Relaxed structures: Cmcm ZrSi2(001) on R-3c LaAlO3(10-14)

3 cells of ZrSi2(001) on 2 of LaAlO3(10-14), with [310] along [3-2-1-1]; the film is strained by +2.1% and −3.1% in the plane and +0.7% along its normal. The learned potential PET-MAD placed the film on the substrate, for up to three pairs of terminations. DFT then relaxed up to 6 Å on each side of the interface, with the rest of the substrate held and the rest of the film rigid, and the same atoms of each slab alone.

The interface (28 Al, 28 La, 84 O, 42 Si and 21 Zr atoms), relaxed in r2SCAN+rVV10:
203
Lattice="5.3496 7.5583 0 -5.3496 7.5583 0 0 0 44.8" pbc="T T F"
O 1.676 3.75 6.844
O -1.681 7.53 6.846
O 3.669 7.53 6.846
O 1.676 11.308 6.844
O 0.037 1.844 7.817
La -2.667 5.625 7.793
O -0.035 5.625 7.815
La 2.683 5.625 7.793
La -2.683 9.402 7.794
O 0.037 9.402 7.817
La 2.666 9.402 7.794
O -0.035 13.184 7.815
Al 0.211 3.741 7.935
Al -0.212 7.52 7.936
Al 5.137 7.52 7.936
Al 0.211 11.3 7.935
O -1.443 3.704 8.944
O -3.909 7.483 8.949
O 1.441 7.483 8.949
O -1.443 11.263 8.944
O 1.188 3.781 9.444
O -1.19 7.56 9.445
O 4.159 7.56 9.445
O 1.188 11.339 9.444
La 0.007 1.851 10.548
O -2.597 5.632 10.522
La -0.008 5.63 10.548
O 2.753 5.633 10.522
Al -2.677 7.523 10.528
Al 2.672 7.523 10.528
O -2.752 9.413 10.522
La 0.007 9.409 10.548
O 2.598 9.413 10.522
Al -2.673 11.302 10.527
Al 2.676 11.302 10.527
La -0.008 13.188 10.548
O -1.222 3.674 11.741
O -4.128 7.453 11.742
O 1.222 7.453 11.742
O -1.222 11.232 11.741
O 1.469 3.824 12.009
O -1.47 7.603 12.009
O 3.88 7.603 12.009
O 1.469 11.382 12.009
O 0.15 1.861 13.203
Al 0 3.75 13.203
La -2.675 5.64 13.203
O -0.151 5.64 13.203
La 2.675 5.64 13.203
Al 0 7.529 13.203
La -2.675 9.419 13.203
O 0.15 9.419 13.203
La 2.675 9.419 13.203
Al 0 11.309 13.203
O -0.151 13.198 13.203
Al 0 15.088 13.203
O -1.413 3.647 14.463
O -3.937 7.427 14.463
O 1.413 7.427 14.463
O -1.413 11.206 14.463
O 1.262 3.86 14.613
O -1.262 7.64 14.613
O 4.087 7.64 14.613
O 1.262 11.419 14.613
La 0 1.868 15.872
O -2.524 5.647 15.872
La 0 5.647 15.872
O 2.825 5.647 15.872
Al -2.675 7.537 15.872
Al 2.675 7.537 15.872
O -2.825 9.426 15.872
La 0 9.426 15.872
O 2.524 9.426 15.872
Al -2.675 11.316 15.872
Al 2.675 11.316 15.872
La 0 13.205 15.872
O -1.262 3.655 17.132
O -4.087 7.434 17.132
O 1.262 7.434 17.132
O -1.262 11.213 17.132
O 1.413 3.868 17.282
O -1.413 7.647 17.282
O 3.937 7.647 17.282
O 1.413 11.426 17.282
O 0.15 1.875 18.542
Al 0 3.765 18.542
La -2.675 5.654 18.542
O -0.151 5.654 18.542
La 2.675 5.654 18.542
Al 0 7.544 18.542
La -2.675 9.434 18.542
O 0.15 9.433 18.542
La 2.675 9.434 18.542
Al 0 11.323 18.542
O -0.151 13.213 18.542
Al 0 15.102 18.542
O -3.887 7.447 19.732
O -1.436 3.686 19.78
O 1.444 7.446 19.782
O -1.439 11.246 19.771
O 1.233 3.877 19.999
O -1.226 7.629 20.006
O 4.13 7.623 20.02
O 1.24 11.405 19.988
La -0.015 1.903 21.228
O -2.576 5.665 21.22
La -0.009 5.668 21.192
O 2.8 5.659 21.243
Al -2.701 7.575 21.201
Al 2.674 7.564 21.245
O -2.815 9.447 21.175
La 0.016 9.435 21.223
O 2.577 9.431 21.194
Al -2.667 11.312 21.216
Al 2.681 11.3 21.226
La -0.009 13.204 21.177
O -4.19 7.519 22.311
O -1.225 3.737 22.42
O 1.228 7.467 22.413
O -1.25 11.196 22.404
O 1.468 11.344 22.72
O 1.445 3.857 22.755
O -1.493 7.656 22.759
O 3.827 7.668 22.829
O -0.119 13.199 23.685
O 0.106 1.909 23.849
La -2.671 5.648 23.797
Al -5.283 7.527 23.782
Al 0.105 7.579 23.823
O 0.133 9.424 23.837
Al -0.064 11.302 23.791
Al -0.081 3.798 23.856
La 2.665 5.635 23.876
O -0.11 5.719 23.887
La -2.754 9.432 24.018
La 2.632 9.437 24.17
O -3.839 7.35 24.849
O -1.431 11.321 25.026
O -1.464 3.794 25.052
O 1.461 7.455 25.206
Si -0.995 12.094 26.512
Si -1.84 4.501 26.6
Si 1.249 11.299 26.604
Si -0.545 1.302 26.708
Si 1.389 4.49 26.774
Zr -0.21 6.755 26.812
Si -1.941 8.854 26.793
Zr -3.98 6.79 26.877
Zr 2.981 6.853 26.927
Zr 1.385 2.294 28.495
Si -0.352 4.557 28.581
Si 3.113 4.574 28.633
Zr -0.384 10.001 28.626
Zr 3.121 9.995 28.573
Si -2.123 7.519 28.662
Si 4.883 7.579 28.674
Si 1.332 7.767 28.659
Si 1.381 12.231 28.819
Si -2.168 4.539 30.447
Si -0.423 1.556 30.47
Si 1.364 4.502 30.468
Zr -0.379 6.729 30.494
Zr 3.114 6.743 30.497
Zr -3.981 6.777 30.496
Si -2.184 9.097 30.47
Si 1.374 9.143 30.507
Si -0.437 12.118 30.453
Zr 1.369 2.409 32.33
Si -0.414 4.583 32.33
Si 3.153 4.583 32.33
Si -2.197 7.588 32.331
Si 1.369 7.588 32.331
Si 4.935 7.588 32.331
Zr -0.414 9.967 32.33
Zr 3.153 9.967 32.33
Si 1.37 12.141 32.33
Si -2.195 4.551 34.134
Si 1.371 4.551 34.134
Si -0.412 12.11 34.134
Si -0.414 1.598 34.172
Zr -3.98 6.733 34.155
Zr -0.414 6.733 34.155
Zr 3.153 6.733 34.155
Si -2.197 9.157 34.172
Si 1.369 9.157 34.172
Si -0.412 4.577 36.035
Si 3.154 4.577 36.035
Si -2.196 7.653 35.997
Si 1.37 7.653 35.997
Si 4.937 7.653 35.997
Si 1.371 12.136 36.035
Zr 1.37 2.386 36.081
Zr -0.414 9.944 36.081
Zr 3.153 9.944 36.081
Si -2.192 4.629 37.716
Si 1.374 4.629 37.716
Zr -3.978 6.74 37.745
Zr -0.412 6.74 37.745
Zr 3.155 6.74 37.745
Si -0.409 12.187 37.716
Si -0.411 1.31 38.02
Si -2.194 8.868 38.02
Si 1.372 8.868 38.02

The strained slab of Cmcm ZrSi2(001) alone (42 Si and 21 Zr atoms), relaxed in r2SCAN+rVV10:
63
Lattice="5.3496 7.5583 0 -5.3496 7.5583 0 0 0 25.6" pbc="T T F"
Si -0.422 1.207 7.115
Si -2.205 8.765 7.115
Si 1.361 8.765 7.115
Si -2.205 4.517 7.346
Si 1.361 4.517 7.346
Zr -3.988 6.654 7.343
Zr -0.422 6.654 7.343
Zr 3.145 6.654 7.343
Si -0.422 12.076 7.346
Zr 1.361 2.269 9.032
Zr -0.422 9.827 9.032
Zr 3.144 9.827 9.032
Si -0.422 4.491 9.053
Si 3.145 4.491 9.053
Si -2.205 7.506 9.111
Si 1.361 7.506 9.111
Si 4.928 7.506 9.111
Si 1.361 12.05 9.053
Si -0.422 1.45 10.937
Si -2.205 4.446 10.928
Si 1.362 4.446 10.928
Si -2.205 9.008 10.937
Si 1.361 9.008 10.937
Si -0.422 12.005 10.928
Zr -3.988 6.648 10.959
Zr -0.422 6.648 10.959
Zr 3.145 6.648 10.959
Zr 1.361 2.315 12.802
Si -0.422 4.49 12.801
Si 3.145 4.49 12.801
Si -2.205 7.494 12.802
Si 1.361 7.494 12.802
Si 4.927 7.495 12.802
Zr -0.422 9.873 12.802
Zr 3.145 9.873 12.802
Si 1.362 12.048 12.801
Si -0.422 1.505 14.643
Si -2.203 4.458 14.605
Si 1.363 4.458 14.605
Zr -3.988 6.639 14.626
Zr -0.422 6.639 14.626
Zr 3.145 6.639 14.626
Si -2.205 9.063 14.643
Si 1.361 9.063 14.643
Si -0.42 12.017 14.605
Si -0.42 4.484 16.506
Si 3.146 4.484 16.506
Si -2.204 7.56 16.468
Si 1.362 7.56 16.468
Si 4.929 7.56 16.468
Si 1.363 12.042 16.506
Zr 1.362 2.292 16.553
Zr -0.422 9.851 16.553
Zr 3.145 9.851 16.553
Si -2.2 4.536 18.187
Si 1.366 4.536 18.187
Zr -3.986 6.647 18.217
Zr -0.42 6.647 18.217
Zr 3.147 6.647 18.217
Si -0.417 12.094 18.187
Si -0.419 1.217 18.491
Si -2.202 8.775 18.491
Si 1.364 8.775 18.491

The interface (28 Al, 28 La, 84 O, 42 Si and 21 Zr atoms), relaxed in r2SCAN+rVV10:
203
Lattice="5.3496 7.5583 0 -5.3496 7.5583 0 0 0 44.8" pbc="T T F"
O -1.018 3.742 6.715
O -1.018 11.3 6.715
O -1.034 7.544 6.759
O 4.316 7.544 6.759
O -2.865 9.429 7.623
O 2.484 9.429 7.623
La -0.058 1.87 7.716
O -2.747 5.635 7.683
La -0.081 5.641 7.68
O 2.603 5.635 7.683
La -0.058 9.429 7.716
La -0.081 13.2 7.68
Al -2.509 3.738 7.806
Al -2.529 7.549 7.828
Al 2.821 7.549 7.828
Al -2.509 11.296 7.806
O -4.1 7.492 8.905
O 1.249 7.492 8.905
O 1.307 3.794 8.981
O 1.307 11.352 8.981
O -1.415 3.668 9.232
O -1.415 11.227 9.232
O -1.477 7.611 9.299
O 3.873 7.611 9.299
O 0.126 1.863 10.441
Al -0.006 3.751 10.422
La -2.703 5.626 10.419
O -0.09 5.645 10.402
La 2.647 5.626 10.419
Al 0.007 7.535 10.421
O 0.126 9.421 10.441
Al -0.006 11.309 10.422
O -0.09 13.204 10.402
Al 0.007 15.094 10.421
La -2.703 9.438 10.466
La 2.646 9.438 10.466
O -3.915 7.44 11.663
O 1.434 7.44 11.663
O -1.338 3.67 11.776
O 1.331 3.849 11.765
O -1.338 11.229 11.776
O 1.331 11.407 11.765
O -1.226 7.619 11.883
O 4.123 7.619 11.883
La 0 1.868 13.097
O -2.524 5.647 13.097
La 0 5.647 13.097
O 2.825 5.647 13.097
Al -2.675 7.537 13.097
Al 2.675 7.537 13.097
O -2.825 9.426 13.097
La 0 9.426 13.097
O 2.524 9.426 13.097
Al -2.675 11.316 13.097
Al 2.675 11.316 13.097
La 0 13.205 13.097
O -1.262 3.655 14.356
O -4.087 7.434 14.356
O 1.262 7.434 14.356
O -1.262 11.213 14.356
O 1.413 3.868 14.506
O -1.413 7.647 14.506
O 3.937 7.647 14.506
O 1.413 11.426 14.506
O 0.15 1.875 15.766
Al 0 3.765 15.766
La -2.675 5.654 15.766
O -0.151 5.654 15.766
La 2.675 5.654 15.766
Al 0 7.544 15.766
La -2.675 9.434 15.766
O 0.15 9.433 15.766
La 2.675 9.434 15.766
Al 0 11.323 15.766
O -0.151 13.213 15.766
Al 0 15.102 15.766
O -1.413 3.662 17.026
O -3.937 7.441 17.026
O 1.413 7.441 17.026
O -1.413 11.22 17.026
O 1.262 3.875 17.176
O -1.262 7.654 17.176
O 4.087 7.654 17.176
O 1.262 11.433 17.176
La 0 1.882 18.436
O -2.524 5.662 18.436
La 0 5.662 18.436
O 2.825 5.662 18.436
Al -2.675 7.551 18.436
Al 2.675 7.551 18.436
O -2.825 9.441 18.436
La 0 9.441 18.436
O 2.524 9.441 18.436
Al -2.675 11.33 18.436
Al 2.675 11.33 18.436
La 0 13.22 18.436
O -1.259 3.648 19.688
O 4.029 7.692 19.749
O -1.242 11.206 19.682
O -4.004 7.461 19.795
O 1.353 7.456 19.805
O -1.333 7.675 19.754
O 1.434 3.873 19.887
O 1.423 11.427 19.882
O -0.17 5.656 21.016
La 2.669 9.422 21.043
La -2.666 9.461 21.036
O 0.182 1.913 21.141
Al 0.001 3.813 21.122
La -2.694 5.672 21.102
Al -0.02 7.508 21.113
Al 5.319 7.546 21.123
O 0.163 9.425 21.134
Al -0.01 11.359 21.135
O -0.133 13.228 21.072
La 2.653 5.675 21.197
O -1.426 3.668 22.334
O -1.423 7.624 22.309
O 3.887 7.665 22.294
O -1.452 11.252 22.311
O -4.157 7.467 22.595
O 1.175 11.426 22.646
O 1.207 4.017 22.687
O 1.209 7.339 22.655
Al -2.651 7.573 23.608
O -2.863 9.482 23.615
Al 2.692 11.3 23.638
La 0.025 1.986 23.723
O -2.651 5.66 23.685
La -0.05 9.366 23.692
O 2.416 9.413 23.698
O 2.867 5.675 23.833
Al 2.816 7.571 23.752
Al -2.564 11.345 23.762
La -0.144 5.672 24.132
La -0.001 13.261 24.066
O 4.379 7.763 24.806
O -1.446 7.698 24.9
O -1.04 11.212 24.939
O -1.52 3.693 25.031
Si 1.335 2.92 26.631
Si -1.965 2.988 26.589
Si -0.546 10.591 26.569
Zr -2.064 8.241 26.823
Zr 4.875 8.194 26.901
Si -3.975 6.152 26.961
Si 3.071 6.129 27.07
Si -0.19 6.168 27.149
Zr 1.44 8.425 27.069
Zr 1.42 11.473 28.565
Zr -0.358 3.92 28.731
Si -2.152 6.132 28.654
Si -3.949 9.169 28.657
Si -0.383 9.196 28.726
Zr -2.169 11.464 28.678
Si -0.379 13.682 28.706
Si 1.444 6.156 28.83
Si 3.224 9.215 28.755
Si -3.931 6.076 30.537
Zr -0.364 0.738 30.602
Si -2.164 3.094 30.582
Si 1.415 3.058 30.573
Si -0.388 6.106 30.61
Si 3.231 6.102 30.617
Zr -2.157 8.3 30.575
Zr 1.415 8.31 30.617
Si -0.358 10.642 30.562
Zr -0.367 3.954 32.443
Si -2.15 6.129 32.442
Si 1.416 6.129 32.442
Si -3.934 9.134 32.443
Si -0.368 9.134 32.443
Si 3.199 9.134 32.443
Zr -2.15 11.513 32.443
Zr 1.416 11.513 32.443
Si -0.367 13.687 32.442
Si -3.932 6.098 34.246
Si -0.365 6.098 34.246
Si 3.201 6.098 34.246
Zr -0.367 0.72 34.268
Si -2.15 3.144 34.285
Si 1.416 3.144 34.285
Zr -2.15 8.279 34.268
Zr 1.416 8.279 34.268
Si -0.367 10.703 34.285
Si -2.149 6.123 36.148
Si 1.418 6.123 36.148
Si -3.933 9.199 36.11
Si -0.366 9.199 36.11
Si 3.2 9.199 36.11
Si -0.366 13.682 36.148
Zr -0.367 3.932 36.194
Zr -2.15 11.49 36.194
Zr 1.416 11.49 36.194
Si -3.929 6.175 37.829
Si -0.362 6.175 37.829
Si 3.204 6.175 37.829
Zr -0.365 0.728 37.858
Zr -2.148 8.286 37.858
Zr 1.418 8.286 37.858
Si 1.419 2.856 38.133
Si -0.364 10.414 38.133
Si 3.202 10.414 38.133

The interface (28 Al, 28 La, 84 O, 42 Si and 21 Zr atoms), relaxed in r2SCAN+rVV10:
203
Lattice="5.3496 7.5583 0 -5.3496 7.5583 0 0 0 44.8" pbc="T T F"
O -1.698 3.746 6.735
O -3.656 7.523 6.733
O 1.693 7.523 6.733
O -1.698 11.304 6.735
O 0.055 1.879 7.696
La -2.665 5.663 7.699
O -0.053 5.656 7.698
La 2.684 5.663 7.699
La -2.685 9.445 7.7
O 0.055 9.438 7.696
La 2.665 9.445 7.7
O -0.053 13.215 7.698
Al -0.221 3.759 7.82
Al -5.129 7.539 7.82
Al 0.22 7.539 7.82
Al -0.221 11.318 7.82
O 1.417 3.813 8.883
O -1.42 7.592 8.878
O 3.93 7.592 8.878
O 1.417 11.371 8.883
O -1.21 3.696 9.309
O -4.142 7.476 9.309
O 1.208 7.476 9.309
O -1.21 11.254 9.309
La 0.002 1.863 10.448
O -2.57 5.645 10.425
La -0.003 5.641 10.449
O 2.78 5.645 10.425
Al -2.69 7.532 10.431
Al 2.66 7.532 10.431
O -2.779 9.423 10.426
La 0.002 9.421 10.448
O 2.571 9.423 10.426
Al -2.66 11.311 10.432
Al 2.689 11.311 10.432
La -0.003 13.2 10.449
O 1.296 3.838 11.724
O -1.294 7.617 11.722
O 4.055 7.617 11.722
O 1.296 11.396 11.724
O -1.391 3.661 11.832
O -3.958 7.439 11.833
O 1.392 7.439 11.833
O -1.391 11.219 11.832
O 0.15 1.861 13.107
Al 0 3.75 13.107
La -2.675 5.64 13.107
O -0.151 5.64 13.107
La 2.675 5.64 13.107
Al 0 7.529 13.107
La -2.675 9.419 13.107
O 0.15 9.419 13.107
La 2.675 9.419 13.107
Al 0 11.309 13.107
O -0.151 13.198 13.107
Al 0 15.088 13.107
O -1.413 3.647 14.366
O -3.937 7.427 14.366
O 1.413 7.427 14.366
O -1.413 11.206 14.366
O 1.262 3.86 14.517
O -1.262 7.64 14.517
O 4.087 7.64 14.517
O 1.262 11.419 14.517
La 0 1.868 15.776
O -2.524 5.647 15.776
La 0 5.647 15.776
O 2.825 5.647 15.776
Al -2.675 7.537 15.776
Al 2.675 7.537 15.776
O -2.825 9.426 15.776
La 0 9.426 15.776
O 2.524 9.426 15.776
Al -2.675 11.316 15.776
Al 2.675 11.316 15.776
La 0 13.205 15.776
O -1.262 3.655 17.036
O -4.087 7.434 17.036
O 1.262 7.434 17.036
O -1.262 11.213 17.036
O 1.413 3.868 17.186
O -1.413 7.647 17.186
O 3.937 7.647 17.186
O 1.413 11.426 17.186
O 0.15 1.875 18.446
Al 0 3.765 18.446
La -2.675 5.654 18.446
O -0.151 5.654 18.446
La 2.675 5.654 18.446
Al 0 7.544 18.446
La -2.675 9.434 18.446
O 0.15 9.433 18.446
La 2.675 9.434 18.446
Al 0 11.323 18.446
O -0.151 13.213 18.446
Al 0 15.102 18.446
O 1.371 3.893 19.732
O 1.378 11.438 19.74
O -1.301 3.682 19.836
O -4.035 7.421 19.818
O 1.329 7.443 19.813
O -1.339 7.629 19.776
O 3.999 7.629 19.778
O -1.299 11.234 19.839
O -2.836 9.42 21.029
La -0.009 1.837 21.148
O 2.787 5.63 21.145
La 0.002 5.654 21.061
Al -2.659 7.571 21.124
Al 2.693 7.561 21.143
O 2.558 9.438 21.104
La 0.002 9.458 21.123
Al -2.715 11.276 21.114
Al 2.65 11.319 21.127
La -0.009 13.231 21.106
O -2.531 5.668 21.152
O 1.204 3.756 22.277
O 1.206 11.424 22.272
O 4.082 7.591 22.372
O -1.318 7.731 22.376
O 1.431 7.512 22.61
O -1.476 3.657 22.662
O -3.958 7.478 22.654
O -1.483 11.148 22.687
O -0.083 5.674 23.57
Al 0.067 3.768 23.672
La 2.647 5.583 23.715
Al -0.087 7.58 23.657
Al 0.176 11.317 23.735
O 0.043 1.829 23.823
La -2.637 5.73 23.779
Al 5.178 7.493 23.836
O 0.185 9.445 23.778
O -0.173 13.149 23.784
La 2.678 9.461 23.974
La -2.746 9.421 24.05
O 1.403 3.901 24.848
O 1.721 11.5 24.837
O -1.28 7.535 25.021
O 3.605 7.489 24.952
Si -0.992 6.665 26.52
Si 3.139 6.755 26.534
Si -4.253 6.785 26.669
Zr -2.624 4.35 26.899
Zr 1.068 4.493 26.856
Si -0.818 2.316 26.999
Si 0.956 9.79 27.042
Zr -0.707 12.019 27.024
Si -2.445 9.9 27.096
Zr 1.025 7.566 28.533
Si 1.021 2.342 28.661
Si -0.772 5.301 28.672
Si 2.809 5.339 28.698
Zr -2.526 7.659 28.71
Zr 4.608 7.667 28.683
Si 2.793 9.835 28.707
Si 1.062 12.964 28.681
Si -0.732 9.838 28.756
Si -0.738 6.774 30.532
Si 2.805 6.796 30.535
Si -0.755 2.266 30.561
Zr -2.54 4.462 30.574
Zr 1.029 4.462 30.581
Si -4.315 6.82 30.565
Si -2.543 9.824 30.587
Si 1.045 9.798 30.574
Zr -0.742 12.024 30.558
Si 1.033 2.287 32.416
Si -0.751 5.292 32.416
Si 2.815 5.292 32.416
Zr -2.534 7.671 32.416
Zr 1.032 7.671 32.416
Zr 4.599 7.671 32.416
Si -0.751 9.845 32.416
Si 2.816 9.845 32.416
Si 1.032 12.85 32.416
Si -0.749 2.255 34.22
Zr -2.534 4.437 34.241
Zr 1.032 4.437 34.241
Si -2.532 9.814 34.22
Si 1.034 9.814 34.22
Zr -0.751 11.995 34.241
Si -4.317 6.86 34.258
Si -0.751 6.86 34.258
Si 2.816 6.861 34.258
Si 1.034 2.281 36.121
Si -0.75 5.357 36.083
Si 2.816 5.357 36.083
Si -0.749 9.84 36.121
Si 2.817 9.84 36.121
Si 1.033 12.915 36.083
Zr -2.534 7.648 36.167
Zr 1.033 7.648 36.167
Zr 4.599 7.648 36.167
Si -0.746 2.333 37.802
Zr -2.532 4.444 37.831
Zr 1.034 4.444 37.831
Si -2.529 9.891 37.802
Si 1.037 9.891 37.802
Zr -0.749 12.002 37.831
Si -4.314 6.572 38.106
Si -0.748 6.572 38.106
Si 2.819 6.572 38.106
